Relaxed surfaces of C3Ta6Se6In (P-31m)

Miller indices refer to the conventional cell with roughly a = 5.7 Å, c = 10.7 Å. A slab's termination, or an adsorbate's site, needn't be the most stable one. Unless it was free, the lattice is the bulk crystal's, which may come from another functional.

A (0001) slab with O added as an adsorbate (6 C, 2 In, 1 O, 12 Se and 12 Ta atoms), relaxed in RPBE with the first 25 atoms held:
33
Lattice="5.8566 0 0 0 10.144 0 0 0 26.2059" pbc="T T F"
In 5.844 0 6.618
Se 1.959 0 8.912
Se 4.878 1.709 8.917
Se 1.947 3.394 8.921
Se 4.875 5.072 8.924
Se 1.947 6.75 8.921
Se 4.878 8.435 8.917
Ta 3.92 0 10.711
Ta 0.988 1.708 10.71
Ta 3.892 3.399 10.72
Ta 0.964 5.072 10.72
Ta 3.892 6.745 10.72
Ta 0.988 8.436 10.71
C 0.001 0 11.842
C 2.934 1.69 11.849
C 2.934 8.454 11.849
C 5.851 3.382 11.856
C 2.927 5.072 11.864
C 5.851 6.762 11.856
Ta 1.965 0 12.986
Ta 4.893 1.673 12.986
Ta 1.941 3.364 12.996
Ta 4.865 5.072 12.995
Ta 1.941 6.78 12.996
Ta 4.893 8.471 12.986
Se 0.98 5.072 14.71
Se 3.904 -0.001 14.783
Se 0.973 1.677 14.786
Se 3.9 3.364 14.789
Se 3.899 6.778 14.788
Se 0.974 8.465 14.786
O 1.129 5.065 16.476
In 3.124 5.038 17.501

A (0001) slab (6 C, 2 In, 12 Se and 12 Ta atoms), relaxed in RPBE with the first 25 atoms held:
32
Lattice="5.8566 0 0 0 10.144 0 0 0 26.2059" pbc="T T F"
In 5.844 0 6.618
Se 1.959 0 8.912
Se 4.878 1.709 8.917
Se 1.947 3.394 8.921
Se 4.875 5.072 8.924
Se 1.947 6.75 8.921
Se 4.878 8.435 8.917
Ta 3.92 0 10.711
Ta 0.988 1.708 10.71
Ta 3.892 3.399 10.72
Ta 0.964 5.072 10.72
Ta 3.892 6.745 10.72
Ta 0.988 8.436 10.71
C 0.001 0 11.842
C 2.934 1.69 11.849
C 2.934 8.454 11.849
C 5.851 3.382 11.856
C 2.927 5.072 11.864
C 5.851 6.762 11.856
Ta 1.965 0 12.986
Ta 4.893 1.673 12.986
Ta 1.941 3.364 12.996
Ta 4.865 5.072 12.995
Ta 1.941 6.78 12.996
Ta 4.893 8.471 12.986
Se 3.908 0 14.782
Se 0.979 1.678 14.785
Se 3.905 3.362 14.79
Se 0.967 5.072 14.794
Se 3.905 6.782 14.79
Se 0.979 8.466 14.785
In 2.937 5.071 17.086
